Relaxed structures: Fm-3m NiSi2(110) on Fdd2 Ag2O3(010)

2 cells of NiSi2(110) on 2 of Ag2O3(010), with [1-10] along [001]; the film is strained by −2.5% and −4.7% in the plane and +3.4% along its normal. The learned potential PET-MAD placed the film on the substrate, for up to three pairs of terminations. DFT then relaxed up to 6 Å on each side of the interface, with the rest of the substrate held and the rest of the film rigid, and the same atoms of each slab alone.

The interface (28 Ag, 14 Ni, 42 O and 28 Si atoms), relaxed in r2SCAN+rVV10:
112
Lattice="3.6209 0 0 0 10.4777 0 0 0 50.4" pbc="T T F"
O 2.613 2.629 7.606
O 0.802 7.867 7.606
Ag 1.229 3.938 8.077
Ag 3.039 9.177 8.077
O 1.602 0.024 8.351
O 3.413 5.263 8.351
Ag 2.797 1.435 9.168
Ag 0.986 6.674 9.168
O 0.573 2.783 9.753
O 2.383 8.021 9.753
O 3.2 0.175 10.762
O 1.389 5.414 10.762
Ag 0 3.993 11.248
Ag 1.81 9.232 11.248
O 2.358 2.618 11.873
O 0.547 7.856 11.873
Ag 3.599 1.219 12.458
Ag 1.789 6.458 12.458
O 3.207 5.058 12.915
O 1.397 10.297 12.915
O 0.492 2.439 14.015
O 2.302 7.678 14.015
Ag 2.72 3.855 14.476
Ag 0.909 9.094 14.476
O 3.278 0 15.078
O 1.468 5.239 15.078
Ag 0.909 1.383 15.68
Ag 2.72 6.622 15.68
O 2.302 2.8 16.14
O 0.492 8.039 16.14
O 1.397 0.18 17.24
O 3.207 5.419 17.24
Ag 1.815 4.003 17.701
Ag 0.004 9.242 17.701
O 0.562 2.619 18.302
O 2.373 7.858 18.302
Ag 1.815 1.236 18.904
Ag 0.004 6.475 18.904
O 1.397 5.058 19.365
O 3.207 10.297 19.365
O 2.302 2.439 20.465
O 0.492 7.678 20.465
Ag 0.909 3.855 20.926
Ag 2.72 9.094 20.926
O 1.468 0 21.527
O 3.278 5.239 21.527
Ag 2.72 1.383 22.129
Ag 0.909 6.622 22.129
O 0.492 2.8 22.59
O 2.302 8.039 22.59
O 3.207 0.18 23.689
O 1.397 5.419 23.689
Ag 3.613 4.022 24.124
Ag 1.768 9.25 24.156
O 2.332 2.645 24.857
O 0.521 7.854 24.949
Ag 3.612 1.192 25.388
Ag 1.81 6.397 25.408
O 3.179 4.982 25.89
O 1.23 10.197 25.907
Ag 1.891 3.525 26.756
Ag 3.446 8.78 26.804
O 0.397 2.16 27.094
O 2.105 7.204 27.209
Ag 0.366 6.078 28.162
O 2.206 4.605 28.613
O 2.628 9.788 28.573
Ag 0.855 0.82 28.69
O 2.441 2.4 30.069
Si 2.355 4.073 30.135
O 2.456 7.619 30.084
Si 2.529 9.28 30.109
Ni 0.564 5.082 31.2
Ni 0.698 10.325 31.181
Si 2.491 1.279 31.289
Si 2.398 6.511 31.294
Si 0.667 1.146 33.047
Si 0.659 3.809 33.035
Si 0.602 6.391 33.048
Si 0.61 9.05 33.028
Ni 2.475 2.468 33.271
Ni 2.414 7.707 33.28
Si 2.442 1.252 35.131
Si 2.45 3.795 35.053
Ni 0.637 5.146 35.126
Si 2.444 6.49 35.135
Si 2.436 9.037 35.051
Ni 0.628 10.387 35.126
Si 0.632 1.19 37.051
Ni 2.443 2.548 37.052
Si 0.633 3.906 37.053
Si 0.632 6.428 37.051
Ni 2.443 7.787 37.052
Si 0.633 9.145 37.053
Si 2.443 1.271 38.982
Si 2.442 3.827 38.98
Ni 0.631 5.169 38.98
Si 2.443 6.51 38.982
Si 2.442 9.066 38.98
Ni 0.631 10.407 38.98
Ni 2.444 2.551 40.829
Ni 2.444 7.79 40.829
Si 0.634 1.201 40.979
Si 0.634 3.901 40.983
Si 0.634 6.44 40.979
Si 0.634 9.14 40.983
Ni 0.634 5.173 42.826
Ni 0.634 10.412 42.826
Si 2.446 1.354 42.932
Si 2.446 3.752 42.933
Si 2.446 6.593 42.932
Si 2.446 8.991 42.933

The strained slab of Fm-3m NiSi2(110) alone (14 Ni and 28 Si atoms), relaxed in r2SCAN+rVV10:
42
Lattice="3.6209 0 0 0 10.4777 0 0 0 25.6" pbc="T T F"
Si 2.436 1.311 6.895
Si 2.436 3.711 6.895
Si 2.436 6.55 6.895
Si 2.436 8.95 6.895
Ni 0.625 5.13 6.969
Ni 0.626 10.369 6.969
Si 0.625 1.149 8.831
Si 0.625 3.873 8.831
Si 0.625 6.388 8.831
Si 0.625 9.112 8.832
Ni 2.436 2.511 8.975
Ni 2.436 7.75 8.975
Si 2.436 1.245 10.852
Si 2.436 3.777 10.852
Ni 0.625 5.131 10.853
Si 2.436 6.484 10.852
Si 2.436 9.016 10.852
Ni 0.625 10.369 10.853
Si 0.625 1.153 12.8
Ni 2.435 2.512 12.801
Si 0.626 3.87 12.802
Si 0.625 6.392 12.8
Ni 2.435 7.75 12.801
Si 0.626 9.109 12.802
Si 2.435 1.235 14.731
Si 2.435 3.79 14.728
Ni 0.624 5.132 14.729
Si 2.435 6.474 14.731
Si 2.435 9.029 14.728
Ni 0.624 10.371 14.729
Ni 2.436 2.515 16.577
Ni 2.436 7.754 16.577
Si 0.627 1.165 16.728
Si 0.626 3.865 16.732
Si 0.627 6.404 16.728
Si 0.626 9.104 16.732
Ni 0.627 5.137 18.575
Ni 0.627 10.376 18.575
Si 2.439 1.317 18.68
Si 2.439 3.716 18.682
Si 2.439 6.556 18.68
Si 2.439 8.954 18.682
